Relaxed structures: amorphous SiO2/HfO2 with an oxide layer of 50% Be and 50% Sr

Each slab has the added oxide between SiO2 below and HfO2 above. Learned potentials melted, quenched and relaxed it. DFT then relaxed only its middle, for up to 12 steps.

A slab (Be4Hf24O104Si24Sr4), relaxed in r2SCAN:
160
Lattice="10.5 0 0 0 10.5 0 0 0 28" pbc="T T F"
O 2.17 0.05 5.14
O 9.89 1.242 5.099
O 4.675 0.869 5.165
O 7.197 1.579 5.342
O 4.207 8.718 5.502
O 5.341 3.475 5.62
Si 0.76 0.581 5.793
Si 3.661 10.243 5.77
Si 5.706 1.906 5.885
O 4.379 6.017 5.879
O 2.787 3.875 5.982
Si 8.631 1.666 6.092
Si 4.265 4.461 6.334
Si 4.683 7.5 6.492
O 0.191 9.733 6.499
O 1.183 1.843 6.718
O 8.65 3.185 6.682
O 0.354 4.46 6.65
O 6.298 7.531 6.754
Si 1.56 3.396 6.929
O 8.454 5.859 7.056
O 8.646 0.603 7.335
Si 9.352 4.511 7.285
O 3.704 10.429 7.395
O 5.608 1.663 7.502
Si 7.62 7.162 7.641
O 8.622 8.437 7.638
Si 9.533 9.768 7.642
O 3.813 7.754 7.848
O 4.452 4.374 7.958
Si 4.726 0.668 8.425
O 2.054 3.38 8.474
O 9.582 4.357 8.882
Si 3.209 4.364 9.022
O 2.47 5.831 9.062
O 6.896 6.802 9.079
O 10.284 9.718 9.111
Si 3.153 7.286 9.203
O 5.728 10.149 9.2
O 3.943 1.509 9.535
O 2.008 8.243 9.811
Si 9.783 5.26 10.192
O 9.546 6.776 10.161
O 4.406 7.122 10.248
Si 0.935 9.441 10.231
O 1.834 0.269 10.293
Si 6.046 7.042 10.437
O 3.712 4.04 10.47
Si 3.227 0.827 10.828
Si 5.817 9.986 10.83
O 6.44 8.496 11.073
O 4.26 10.153 11.326
O 10.27 4.431 11.463
O 6.315 5.905 11.541
O 6.788 0.531 11.557
O 0.455 9.149 11.757
O 2.996 1.931 11.963
Si 3.546 3.494 11.989
Sr 2.702 6.99 12.292
O 5.076 3.308 12.445
Sr 8.896 8.211 12.662
O 2.603 4.432 12.808
O 8.522 5.641 12.8
Si 10.125 5.273 12.95
O 0.441 6.613 12.855
Si 6.945 5.846 13.068
Si 7.22 0.748 13.153
O 8.729 0.24 13.3
O 0.845 0.658 13.437
Si 1.006 9.549 13.39
O 7.192 2.328 13.524
O 2.538 9.127 13.45
O 6.831 7.312 13.733
Si 5.864 3.199 13.853
Be 9.936 1.01 13.955
O 4.118 6.538 14.024
O 6.116 10.417 13.994
O 6.398 4.731 14.096
O 10.332 4.519 14.338
Sr 3.202 0.743 14.503
O 0.033 8.912 14.544
O 4.912 2.56 14.955
O 9.873 2.029 15.073
Sr 2.599 5.011 15.113
Be 9.588 3.499 15.21
Hf 5.365 7.41 15.176
Be 6.073 10.301 15.528
O 5.225 9.137 16.079
O 1.345 0.217 16.505
O 6.71 0.665 16.571
O 6.608 6.697 16.601
O 1.332 6.947 16.552
O 3.917 0.671 16.716
O 9.145 3.91 16.654
O 4.015 6.722 16.694
Hf 0.107 8.857 16.738
O 1.163 3.679 16.77
O 9.307 7.193 16.804
O 9.344 0.007 16.868
O 6.493 3.752 16.882
Hf 0.055 1.741 17.007
O 3.92 3.819 16.969
Hf 5.295 2.088 17.163
Hf 0.007 5.469 17.196
Hf 5.366 5.313 17.476
Be 5.273 9.068 17.673
Hf 2.671 0.18 18.223
Hf 2.663 7.141 18.224
O 1.521 8.884 18.235
Hf 7.883 0.18 18.274
Hf 7.91 3.662 18.346
Hf 7.908 7.245 18.302
O 6.698 8.945 18.265
Hf 2.522 3.618 18.403
O 1.49 1.835 18.518
O 9.281 1.971 18.642
O 1.482 5.453 18.596
O 4.053 8.924 18.626
O 6.749 1.953 18.668
O 4.019 1.995 18.829
O 9.287 5.434 18.78
O 6.8 5.451 18.83
O 9.208 8.88 18.779
O 3.97 5.488 18.905
O 2.854 0.196 20.449
O 8.104 0.193 20.442
O 2.863 3.689 20.448
O 8.114 3.683 20.444
O 8.108 7.193 20.444
O 2.856 7.198 20.452
O 0.132 0.194 20.643
O 5.382 0.192 20.644
O 0.141 3.69 20.636
O 5.391 3.691 20.636
O 0.134 7.192 20.643
O 5.383 7.194 20.645
Hf 4.269 1.943 20.931
Hf 9.52 1.942 20.928
Hf 4.274 5.44 20.932
Hf 9.525 5.438 20.927
Hf 4.267 8.944 20.937
Hf 9.519 8.943 20.929
Hf 1.603 0.194 22.033
Hf 6.855 0.191 22.029
Hf 1.607 3.69 22.03
Hf 6.858 3.688 22.027
Hf 1.605 7.193 22.034
Hf 6.858 7.191 22.029
O 2.898 1.943 22.405
O 8.148 1.937 22.402
O 2.901 5.442 22.401
O 8.152 5.437 22.395
O 2.896 8.948 22.409
O 8.148 8.943 22.399
O 0.455 1.946 22.458
O 5.708 1.944 22.457
O 0.461 5.44 22.456
O 5.713 5.439 22.457
O 0.456 8.943 22.456
O 5.708 8.942 22.459

A slab (Be4Hf24O104Si24Sr4), relaxed in r2SCAN:
160
Lattice="10.5 0 0 0 10.5 0 0 0 28" pbc="T T F"
O 8.114 7.74 5.249
O 2.688 8.373 5.152
O 5.634 8.903 5.192
O 8.917 5.226 5.484
O 0.233 7.231 5.474
O 9.83 2.774 5.697
O 2.514 5.866 5.822
O 7.098 3.295 5.901
Si 9.237 6.753 5.912
Si 4.132 8.754 5.854
O 1.936 1.716 5.973
Si 1.753 7.309 6
Si 7.04 8.724 5.996
O 4.945 4.82 6.143
O 4.581 2.198 6.162
Si 8.638 3.799 6.198
O 7.721 10.191 6.215
Si 0.407 1.832 6.524
O 3.812 10.216 6.462
O 10.269 0.332 6.569
Si 5.612 3.394 6.566
Si 3.354 1.25 6.673
Si 3.883 5.871 6.717
O 4.424 7.41 6.742
Si 8.854 0.055 7.328
O 9.16 6.843 7.535
O 6.888 8.104 7.518
O 1.863 7.658 7.619
O 8.757 3.938 7.825
O 0.353 2.418 8.062
O 3.043 1.366 8.242
O 8.46 1.379 8.178
O 5.71 3.415 8.17
O 3.432 5.638 8.272
Si 8.254 7.881 8.39
O 9.001 9.326 8.372
Si 9.342 2.672 8.656
Si 2.546 6.866 8.897
Sr 1.253 9.831 8.909
Si 2.754 2.221 9.693
O 1.923 3.603 9.705
O 3.277 8.097 9.691
Si 5.684 2.973 9.75
O 1.364 6.212 9.752
O 8.091 7.358 9.886
O 6.481 1.616 10.146
O 4.192 2.6 10.213
O 9.244 2.889 10.182
O 2.008 1.099 10.567
O 6.122 4.254 10.59
O 7.33 9.685 10.639
O 10.395 10.226 10.629
Si 1.594 4.869 10.706
O 5.682 7.653 10.813
O 4.785 10.112 10.755
Si 4.322 8.533 10.989
Si 6.255 0.301 11.078
Si 7.233 8.114 11.072
Be 10.117 3.261 11.311
O 0.282 4.591 11.536
Si 0.751 0.623 11.609
O 2.848 5.309 11.603
O 0.119 2.043 12.187
Si 6.292 4.468 12.196
O 7.78 5.105 12.293
O 3.595 8.364 12.367
O 7.696 7.922 12.579
O 6.484 0.539 12.683
O 6.357 3.05 12.948
O 5.084 5.303 12.857
O 1.309 10.317 12.858
Si 3.491 4.888 13.095
Sr 1.405 7.532 13.156
O 3.326 3.315 13.297
Be 10.157 2.376 13.605
Si 8.683 5.076 13.64
Si 6.225 1.719 13.831
O 9.753 6.264 13.752
O 9.251 3.589 13.914
Be 3.423 2.119 14.21
O 2.738 5.775 14.186
O 4.773 1.347 14.396
Hf 8.401 7.751 14.457
O 9.837 9.008 14.543
Sr 4.555 9.251 14.526
O 9.891 1.493 14.794
O 7.616 5.478 14.831
Hf 0.728 10.437 14.823
O 2.213 1.486 14.95
O 2.151 8.917 15.031
O 7.281 1.875 15.088
Be 8.772 2.57 15.165
O 6.831 8.518 15.391
Sr 2.099 5.301 16.518
O 8.702 3.396 16.615
O 3.484 3.262 16.743
O 8.693 7.014 16.679
O 3.603 7.315 16.733
Hf 7.496 5.22 16.851
O 3.76 10.421 16.897
O 1.018 10.476 16.863
Hf 2.332 1.593 16.976
Hf 2.255 8.837 17.05
O 6.163 3.777 17.311
O 6.685 10.482 17.288
Hf 7.212 1.915 17.363
O 0.835 7.575 17.422
Hf 7.216 8.5 17.415
O 0.812 2.692 17.491
O 6.202 6.59 17.496
Hf 4.481 3.396 18.429
Hf 9.873 3.506 18.449
O 0.443 5.189 18.406
Hf 9.849 6.889 18.445
Hf 4.49 7.072 18.465
Hf 4.875 10.486 18.545
O 5.767 1.798 18.745
O 8.418 5.196 18.735
O 8.504 1.937 18.84
O 3.628 5.232 18.825
O 5.755 8.68 18.78
O 3.272 1.68 18.889
O 8.58 8.509 18.872
O 3.228 8.753 18.934
O 4.464 3.473 20.573
O 9.715 3.465 20.575
O 4.47 6.965 20.573
O 9.719 6.968 20.572
O 4.469 10.463 20.575
O 9.718 10.464 20.574
O 1.939 3.466 20.77
O 7.189 3.466 20.769
O 1.945 6.968 20.764
O 7.194 6.967 20.772
O 1.942 10.466 20.77
O 7.192 10.465 20.766
Hf 3.055 1.717 21.059
Hf 8.306 1.716 21.059
Hf 3.058 5.217 21.057
Hf 8.306 5.216 21.058
Hf 3.062 8.717 21.058
Hf 8.311 8.716 21.059
Hf 0.469 3.465 22.158
Hf 5.719 3.466 22.156
Hf 0.476 6.966 22.154
Hf 5.723 6.966 22.158
Hf 0.473 10.464 22.158
Hf 5.726 10.464 22.157
O 4.429 1.722 22.527
O 9.678 1.717 22.531
O 4.426 5.219 22.533
O 9.679 5.219 22.529
O 4.434 8.715 22.532
O 9.685 8.717 22.532
O 1.619 1.715 22.586
O 6.869 1.714 22.582
O 1.62 5.217 22.58
O 6.868 5.215 22.583
O 1.626 8.715 22.581
O 6.875 8.717 22.584

A slab (Be4Hf24O104Si24Sr4), relaxed in r2SCAN:
160
Lattice="10.5 0 0 0 10.5 0 0 0 28" pbc="T T F"
O 8.064 9.692 5.002
O 6.904 7.275 5.243
O 8.141 2.042 5.443
O 1.685 6.778 5.513
O 9.667 7.594 5.517
O 1.143 9.414 5.506
O 4.306 6.373 5.639
Si 8.178 8.204 5.707
O 1.596 1.596 5.82
O 2.412 4.269 5.881
Si 8.206 0.493 5.996
Si 0.683 7.931 6.04
O 10.346 3.455 6.195
Si 2.838 5.842 6.166
Si 5.647 7.048 6.295
Si 0.858 0.258 6.388
O 9.749 0.4 6.511
Si 1.409 3.101 6.454
Si 8.802 3.103 6.519
O 8.108 4.556 6.694
O 5.395 8.51 7.024
O 6.993 0.261 7.091
O 7.948 8.412 7.327
O 6.148 6.028 7.443
O 0.767 7.976 7.671
O 2.857 6.079 7.76
Si 6.639 9.309 7.76
O 8.52 2.298 7.916
O 1.36 10.481 7.911
O 1.627 2.932 8.04
Si 7.375 5.182 8.012
Si 0.899 9.18 8.762
O 6.852 3.969 8.945
O 8.515 5.829 8.952
Si 7.95 2.681 9.346
O 4.056 2.818 9.256
Si 3.29 5.848 9.313
Si 2.405 3.099 9.446
O 4.814 5.304 9.441
O 6.513 9.545 9.357
O 9.957 9.112 9.521
O 7.034 1.555 9.942
Si 5.192 3.824 9.915
O 2.343 4.67 9.869
O 1.973 9.283 9.964
O 9.096 3.477 10.131
Si 9.065 5.1 10.313
O 3.277 7.082 10.321
Si 6.888 0.056 10.631
O 1.751 2.235 10.571
O 10.496 5.707 10.711
Si 9.447 9.093 11.066
O 8.411 10.315 11.173
O 5.531 3.46 11.378
O 8.01 5.345 11.508
Si 1.841 9.545 11.549
O 8.553 7.861 11.605
O 5.871 0.049 11.837
Be 1.054 1.662 11.805
Si 3.321 7.171 11.971
O 0.298 9.132 11.983
O 2.045 0.48 12.214
Si 0.605 5.648 12.239
O 3.026 8.748 12.309
Sr 4.205 1.719 12.361
O 1.889 6.556 12.412
Si 8.361 6.553 12.545
O 10.259 1.711 12.555
O 1.047 4.145 12.581
O 4.644 6.637 12.636
O 9.84 6.176 13.174
O 7.207 6.603 13.631
Be 5.694 7.121 13.649
Si 9.577 1.89 13.99
O 7.976 1.979 14.028
O 2.31 2.494 14.188
Si 1.257 3.743 14.161
Sr 6.689 10.307 14.377
O 10.189 3.379 14.599
O 5.388 8.14 14.733
Sr 1.805 9.946 14.666
O 4.547 1.255 14.904
O 1.817 4.985 14.931
O 10.129 0.76 15.042
Sr 7.538 4.21 14.96
Be 3.418 2.25 15.212
O 2.58 7.718 15.287
Be 2.152 6.252 15.72
Hf 4.231 8.016 16.335
O 3.382 9.9 16.618
O 3.469 2.765 16.684
O 6.22 5.623 16.671
O 3.563 5.986 16.746
O 8.759 2.751 16.829
O 8.906 6.087 16.771
O 8.722 9.493 16.791
O 5.989 9.851 16.772
O 6.03 2.716 16.878
O 0.937 6.25 16.916
O 0.736 9.599 16.911
O 0.75 2.626 16.999
Hf 4.768 0.932 17.111
Hf 9.948 0.867 17.123
Hf 4.763 4.371 17.323
Hf 10.028 4.367 17.294
Hf 9.96 7.874 17.307
Hf 7.337 6.142 18.335
O 3.266 7.97 18.35
Hf 7.284 9.552 18.333
Hf 2.13 2.647 18.428
Hf 7.41 2.619 18.413
Hf 2.152 9.688 18.381
O 8.476 0.853 18.521
Hf 2.252 6.211 18.471
O 3.293 0.956 18.569
O 3.285 4.385 18.722
O 8.543 4.406 18.674
O 6.071 7.826 18.747
O 8.562 7.827 18.683
O 0.743 0.866 18.834
O 5.986 0.923 18.835
O 0.766 4.438 18.866
O 5.999 4.401 18.914
O 0.766 7.901 18.89
O 1.904 2.646 20.522
O 7.16 2.642 20.53
O 1.909 6.141 20.521
O 7.159 6.136 20.526
O 1.904 9.639 20.521
O 7.154 9.645 20.528
O 4.63 2.642 20.715
O 9.88 2.646 20.726
O 4.632 6.142 20.723
O 9.881 6.145 20.718
O 4.628 9.644 20.723
O 9.874 9.642 20.713
Hf 0.49 0.892 21.002
Hf 5.744 0.894 21.013
Hf 0.495 4.396 21.007
Hf 5.746 4.391 21.009
Hf 0.494 7.895 21.003
Hf 5.742 7.893 21.009
Hf 3.156 2.641 22.105
Hf 8.408 2.643 22.116
Hf 3.156 6.141 22.109
Hf 8.409 6.142 22.111
Hf 3.153 9.642 22.108
Hf 8.408 9.641 22.11
O 1.857 0.892 22.474
O 4.299 0.896 22.534
O 7.11 0.896 22.489
O 9.552 0.887 22.529
O 1.859 4.397 22.484
O 4.301 4.388 22.529
O 7.111 4.392 22.488
O 9.554 4.397 22.534
O 1.861 7.894 22.478
O 4.302 7.891 22.534
O 7.113 7.891 22.48
O 9.555 7.894 22.531

A slab (Be4Hf24O104Si24Sr4), relaxed in r2SCAN:
160
Lattice="10.5 0 0 0 10.5 0 0 0 29" pbc="T T F"
O 3.106 8.949 5.466
O 0.48 10.253 5.496
O 5.95 8.423 5.618
O 4.925 0.256 5.947
Si 4.584 9.181 6.144
O 8.492 9.428 6.054
O 8.967 1.576 6.196
Si 1.683 9.349 6.19
O 7.892 6.78 6.293
Si 9.61 0.079 6.374
Si 7.364 8.308 6.462
O 0.907 7.991 6.583
O 6.48 2.259 6.71
O 8.209 4.13 6.886
O 10.202 5.732 7.005
Si 8.014 2.541 7.118
Si 5.309 1.259 7.151
Si 8.597 5.654 7.237
O 3.987 2.076 7.52
O 2.145 10.183 7.502
Si 0.682 6.831 7.661
O 4.511 8.769 7.739
O 10.131 0.107 7.931
O 2.105 6.207 8.033
O 7.072 8.589 8.045
O 5.833 0.377 8.414
Si 1.116 0.447 8.495
O 1.533 2.036 8.48
O 8.243 2.182 8.69
Si 3.064 2.583 8.718
Si 5.747 9.278 8.684
O 3.358 4.165 8.785
O 8.265 6.064 8.786
O 0.012 7.313 9.066
Si 2.675 5.5 9.353
O 6.031 3.386 9.821
Si 7.462 2.893 9.911
Si 9.191 6.796 9.887
O 1.055 10.336 9.992
O 3.44 1.918 10.145
O 3.635 6.611 10.12
O 5.771 9.017 10.266
O 8.121 7.825 10.469
O 1.74 4.942 10.569
O 9.738 5.906 11.104
O 8.438 2.977 11.158
Si 6.76 8.163 11.263
Si 0.665 0.023 11.555
O 9.525 0.089 11.74
Si 3.206 1.853 11.726
Si 4.07 6.948 11.665
O 5.705 7.007 11.779
O 1.779 1.127 12.039
Si 2.193 4.712 12.107
O 4.638 1.324 12.311
O 2.923 3.305 12.431
O 3.408 8.211 12.423
O 3.463 5.677 12.519
O 7.409 8.934 12.49
O 1.091 9.273 12.509
Si 9.878 5.722 12.713
Si 8.285 3.179 12.8
Si 8.426 10.141 12.938
O 0.878 5.007 13.003
O 6.631 3.055 13.069
O 8.684 4.72 13.144
O 7.117 0.578 13.365
Si 5.877 1.602 13.353
Si 2.417 8.949 13.522
O 9.138 2.141 13.58
O 9.85 7.053 13.554
Be 10.473 8.439 13.862
O 9.368 9.623 14.149
O 3.308 10.055 14.273
Sr 4.842 4.446 14.485
O 1.45 8.182 14.568
O 5.152 1.777 14.778
O 1.546 1.257 15.466
Sr 9.629 1.178 15.599
Sr 1.408 5.944 15.607
O 3.742 6.024 15.629
Hf 3.455 1.01 15.68
Be 1.45 2.671 16.145
O 3.032 3.149 16.059
O 0.095 3.538 16.067
O 6.456 6.465 16.148
Be 4.902 6.423 16.537
Be 7.808 6.281 16.755
Sr 6.616 8.872 17.296
O 4.142 10.434 17.32
O 8.708 7.444 17.424
O 4.529 7.624 17.63
O 8.711 10.247 17.623
O 8.298 2.462 17.71
O 8.223 5.024 17.676
O 1.327 7.62 17.713
O 1.361 2.399 17.823
O 5.026 2.44 17.765
O 1.459 4.926 17.88
O 4.949 4.991 17.851
O 1.286 10.121 17.891
Hf 10.127 3.624 18.017
Hf 3.23 3.656 18.1
Hf 2.972 8.842 18.166
Hf 10.129 8.846 18.185
Hf 6.642 3.606 18.273
Hf 4.895 1.004 19.285
Hf 8.345 0.97 19.26
Hf 1.358 1.057 19.339
O 6.654 7.372 19.313
Hf 1.371 6.268 19.363
Hf 8.362 6.336 19.355
Hf 4.874 6.398 19.358
O 10.081 2.132 19.48
O 3.166 2.179 19.512
O 6.534 10.218 19.55
O 6.643 2.204 19.68
O 10.085 4.912 19.709
O 3.064 7.471 19.671
O 10.089 7.461 19.653
O 3.154 4.94 19.784
O 6.683 4.895 19.828
O 3.186 10.137 19.762
O 10.059 10.119 19.813
O 1.365 0.797 21.439
O 4.866 0.797 21.443
O 8.366 0.798 21.443
O 1.367 6.049 21.448
O 4.866 6.045 21.446
O 8.369 6.049 21.445
O 1.369 3.522 21.638
O 4.868 3.518 21.639
O 8.369 3.522 21.643
O 1.369 8.77 21.641
O 4.869 8.768 21.637
O 8.367 8.77 21.639
Hf 3.119 4.635 21.928
Hf 6.619 4.634 21.927
Hf 10.119 4.637 21.93
Hf 3.12 9.883 21.923
Hf 6.62 9.885 21.926
Hf 10.117 9.885 21.924
Hf 1.368 2.047 23.025
Hf 4.868 2.046 23.029
Hf 8.368 2.046 23.029
Hf 1.367 7.299 23.033
Hf 4.868 7.297 23.029
Hf 8.367 7.298 23.03
O 3.118 0.751 23.394
O 6.619 0.751 23.4
O 10.118 0.752 23.396
O 3.12 6.002 23.401
O 6.619 6.002 23.399
O 10.117 6.003 23.404
O 3.118 3.193 23.453
O 6.617 3.192 23.455
O 10.121 3.192 23.453
O 3.119 8.444 23.453
O 6.616 8.443 23.454
O 10.117 8.445 23.453

A slab (Be4Hf24O104Si24Sr4), relaxed in r2SCAN:
160
Lattice="10.5 0 0 0 10.5 0 0 0 28" pbc="T T F"
O 5.563 3.87 5.14
O 8.309 4.967 5.155
O 2.836 3.386 5.375
O 0.028 6.51 5.414
O 0.514 9.245 5.53
O 0.252 3.848 5.638
O 1.137 1.319 5.832
Si 7.028 4.199 5.842
Si 9.777 5.136 5.876
O 6.629 0.207 6.035
Si 4.324 3.213 6.017
O 9.182 0.542 6.054
O 4.456 1.588 6.145
O 7.637 2.713 6.051
Si 1.472 2.885 6.111
Si 0.607 7.782 6.244
O 4.326 9.26 6.194
Si 0.201 0.11 6.365
Si 5.103 0.162 6.587
Si 7.81 1.194 6.55
O 2.194 7.564 6.562
O 6.644 5.121 7.137
Si 3.623 8.075 7.133
O 4.559 6.758 7.347
O 4.365 4.037 7.439
O 9.522 5.233 7.464
O 10.154 7.907 7.568
O 1.792 2.909 7.703
Si 5.218 5.362 7.906
O 0.399 10.289 7.987
O 5.194 0.178 8.194
O 7.838 1.337 8.152
O 3.38 8.829 8.559
Si 10.381 8.952 8.8
Si 9.502 4.878 9.026
O 10.45 1.986 9.248
Si 1.199 3.023 9.191
Si 8.792 1.987 9.342
O 8.517 3.619 9.339
Si 4.134 10.06 9.262
O 0.537 4.485 9.485
O 5.367 5.442 9.501
O 9.073 9.579 9.558
O 2.934 0.541 9.685
O 9.168 6.247 9.771
O 0.571 8.125 10.006
O 2.395 2.886 10.3
O 8.526 1.246 10.733
O 4.655 9.379 10.651
Si 9.828 7.26 10.832
Si 3.009 1.533 10.982
Si 5.735 5.344 11.113
Si 8.528 9.931 11.142
Sr 2.637 7.679 11.252
O 8.658 8.146 11.464
O 6.911 10.107 11.454
O 4.53 1.236 11.568
O 7.214 5.391 11.579
O 4.796 4.147 11.84
Si 5.388 10.316 11.826
O 4.731 6.509 11.896
O 0.256 6.554 11.915
O 1.875 1.184 12.095
Be 0.851 5.202 12.395
O 2.435 5.433 12.504
O 9.452 10.188 12.459
Sr 9.727 2.171 12.801
Si 4.027 5.243 12.792
O 2.517 9.342 13.107
O 0.069 4.382 13.348
O 5.138 9.792 13.343
Si 1.965 0.335 13.514
Sr 8.375 6.382 13.457
Be 3.826 9.12 13.869
O 0.584 0.404 14.276
O 3.107 1.109 14.36
O 4.295 5.301 14.359
O 7.598 8.661 14.486
Hf 9.383 9.691 14.511
O 8.433 1.094 14.566
Sr 1.614 5.751 14.913
O 7.009 5.52 15.119
O 10.372 7.958 15.059
O 4.115 8.33 15.107
Be 5.516 5.31 15.383
Hf 6.002 9.256 15.409
O 7.028 3.065 15.723
Si 3.348 1.493 15.93
Si 7.713 1.65 15.907
Be 7.733 4.41 15.871
O 4.265 2.787 16.097
O 6.715 0.401 16.327
O 4.166 0.146 16.5
O 9.323 9.761 16.634
O 1.882 1.751 16.658
O 9.101 4.521 16.714
O 1.999 7.112 16.787
O 1.595 4.455 16.868
O 5.22 5.279 16.945
O 8.915 1.837 17.029
O 1.805 9.627 17.048
Hf 0.253 8.35 17.071
Hf 3.49 8.467 17.14
O 5.582 8.486 17.235
Hf 0.161 3.111 17.33
Hf 4.977 3.335 17.872
O 7.578 7.063 18.217
O 6.358 2 18.312
O 0.023 6.768 18.294
Hf 5.476 0.272 18.355
Hf 9.038 0.289 18.416
Hf 2.012 5.709 18.388
Hf 2.071 0.626 18.467
Hf 8.825 5.604 18.463
Hf 5.731 6.396 18.518
O 3.786 1.717 18.577
O 3.718 6.997 18.562
O 0.269 1.609 18.677
O 0.117 4.3 18.945
O 3.588 4.403 18.947
O 6.956 4.63 18.897
O 0.056 9.532 18.907
O 3.642 9.664 18.907
O 7.254 9.916 18.938
O 1.891 0.374 20.555
O 5.396 0.371 20.554
O 8.894 0.375 20.555
O 1.9 5.624 20.568
O 5.399 5.623 20.568
O 8.901 5.628 20.574
O 1.895 3.097 20.76
O 5.398 3.096 20.757
O 8.897 3.101 20.763
O 1.899 8.344 20.752
O 5.398 8.342 20.753
O 8.899 8.347 20.761
Hf 3.647 4.212 21.049
Hf 0.149 9.463 21.037
Hf 3.648 9.461 21.035
Hf 7.147 9.46 21.039
Hf 0.148 4.215 21.056
Hf 7.147 4.215 21.054
Hf 1.894 1.622 22.143
Hf 5.396 1.622 22.142
Hf 8.895 1.622 22.144
Hf 1.901 6.878 22.15
Hf 5.398 6.876 22.151
Hf 8.9 6.879 22.157
O 0.143 0.327 22.512
O 3.646 0.329 22.506
O 7.144 0.328 22.511
O 0.156 5.582 22.532
O 3.651 5.581 22.523
O 7.148 5.581 22.529
O 0.145 2.769 22.577
O 3.645 2.77 22.572
O 7.144 2.769 22.576
O 0.152 8.025 22.57
O 3.649 8.026 22.571
O 7.147 8.024 22.572

A slab (Be4Hf24O104Si24Sr4), relaxed in r2SCAN:
160
Lattice="10.5 0 0 0 10.5 0 0 0 28" pbc="T T F"
O 8.124 0.929 5.034
O 9.106 3.44 5.234
O 7.974 6.078 5.178
O 5.513 0.102 5.347
O 0.269 1.223 5.306
O 7.489 8.835 5.251
Si 9.298 1.867 5.672
Si 7.098 10.354 5.696
O 2.879 0.58 5.846
O 4.642 2.486 5.939
Si 7.268 7.373 5.931
Si 8.251 4.642 5.956
O 5.643 7.14 5.971
O 1.047 9.253 6.111
Si 1.318 0.357 6.226
Si 4.408 0.924 6.23
O 6.774 4.021 6.156
O 4.247 4.987 6.193
O 2.831 7.26 6.29
Si 5.257 3.793 6.625
Si 4.265 6.544 6.613
Si 1.547 7.996 7.017
O 7.22 0.104 7.308
O 9.171 1.807 7.292
O 9.016 5.047 7.346
O 0.276 7.023 7.299
O 8.074 7.434 7.365
O 4.71 0.629 7.82
O 1.049 0.831 7.763
Si 9.333 6.546 7.92
O 5.75 8.758 8.124
O 5.366 3.629 8.238
O 4.401 6.579 8.235
Si 10.263 1.562 8.445
O 2.059 8.61 8.424
Si 6.03 10.327 8.361
O 2.837 3.448 8.798
O 0.252 2.917 9.157
Si 5.162 7.653 9.152
Si 4.338 3.625 9.454
O 9.414 6.532 9.531
O 9.693 0.61 9.617
O 8.14 8.905 9.838
O 6.221 0.245 9.911
Si 1.659 3.169 9.911
O 6.304 6.865 9.933
Si 2.483 8.49 9.989
O 4.103 8.38 10.131
O 4.767 2.363 10.308
O 1.873 7.081 10.478
O 4.26 4.788 10.588
Si 8.94 7.66 10.591
Si 9.155 9.965 10.58
O 1.351 4.47 10.822
O 2.05 1.911 10.861
O 2.071 9.794 10.858
Si 5.428 1.128 11.008
O 7.18 4.567 11.128
O 10.114 8.704 11.081
Si 6.744 6.06 11.265
Si 1.605 5.919 11.55
Si 2.535 0.596 11.722
O 4.194 0.463 11.826
O 8.067 6.955 11.757
O 8.513 0.053 11.907
O 6.457 1.589 12.172
Si 4.338 5.047 12.208
Sr 9.211 4.425 12.276
O 5.516 6.219 12.371
O 0.365 6.16 12.498
O 2.902 5.768 12.553
Si 7.836 1.098 12.9
O 2.073 0.726 13.231
O 8.9 2.25 13.276
O 4.629 3.955 13.322
Sr 4.944 1.743 14.308
O 7.421 0.566 14.37
O 8.479 5.57 14.412
Be 1.6 1.183 14.629
Sr 1.22 6.2 14.727
Sr 5.936 5.629 14.823
Be 8.545 7.045 14.849
O 0.206 0.819 15.21
O 7.179 7.74 15.231
Hf 8.988 1.665 15.338
O 2.678 2.068 15.448
O 7.226 3.292 15.38
O 9.862 7.746 15.368
Be 8.559 4.428 15.478
O 9.929 3.545 15.578
O 3.091 7.423 15.578
Be 0.506 3.352 16.653
O 1.624 4.537 16.781
Hf 6.762 8.701 16.842
O 4.968 9.822 16.797
O 8.436 10.081 16.79
O 5.092 2.035 16.87
O 4.841 4.522 16.94
O 8.085 4.988 16.94
Hf 10.052 8.697 17.024
Hf 3.178 3.02 17.091
Hf 3.413 8.42 17.123
O 1.513 9.439 17.132
Hf 6.737 3.301 17.337
O 8.531 2.154 17.355
O 5.392 7.339 17.528
O 1.034 2.203 17.602
O 8.25 7.774 17.92
O 0.078 6.955 18.003
O 3.008 6.914 18.442
Hf 1.562 0.497 18.499
Hf 4.983 0.639 18.451
Hf 1.45 5.584 18.524
Hf 4.776 5.744 18.528
Hf 8.664 5.914 18.524
Hf 8.262 0.628 18.578
O 3.262 1.713 18.616
O 6.602 1.872 18.887
O 6.68 9.813 18.909
O 10.145 10.129 18.92
O 3.177 4.423 19.007
O 10.187 4.615 19.041
O 6.67 4.804 18.985
O 3.294 9.775 18.994
O 4.939 0.507 20.65
O 1.439 0.5 20.653
O 8.439 0.507 20.652
O 1.443 5.75 20.657
O 4.94 5.758 20.655
O 8.438 5.759 20.657
O 1.441 3.224 20.848
O 8.443 3.233 20.845
O 1.439 8.473 20.838
O 4.94 3.232 20.851
O 4.941 8.48 20.852
O 8.439 8.48 20.85
Hf 3.19 4.345 21.14
Hf 6.691 4.349 21.136
Hf 10.193 4.347 21.139
Hf 3.188 9.594 21.131
Hf 6.689 9.597 21.137
Hf 10.19 9.596 21.133
Hf 1.439 1.756 22.238
Hf 4.939 1.759 22.236
Hf 8.44 1.763 22.234
Hf 1.44 7.011 22.237
Hf 4.939 7.009 22.241
Hf 8.439 7.012 22.242
O 3.188 0.464 22.604
O 6.687 0.469 22.607
O 10.188 0.466 22.605
O 3.192 5.716 22.611
O 6.688 5.718 22.609
O 10.19 5.718 22.61
O 3.188 2.906 22.668
O 6.692 2.909 22.66
O 10.19 2.908 22.665
O 3.184 8.158 22.663
O 6.69 8.16 22.669
O 10.193 8.161 22.661
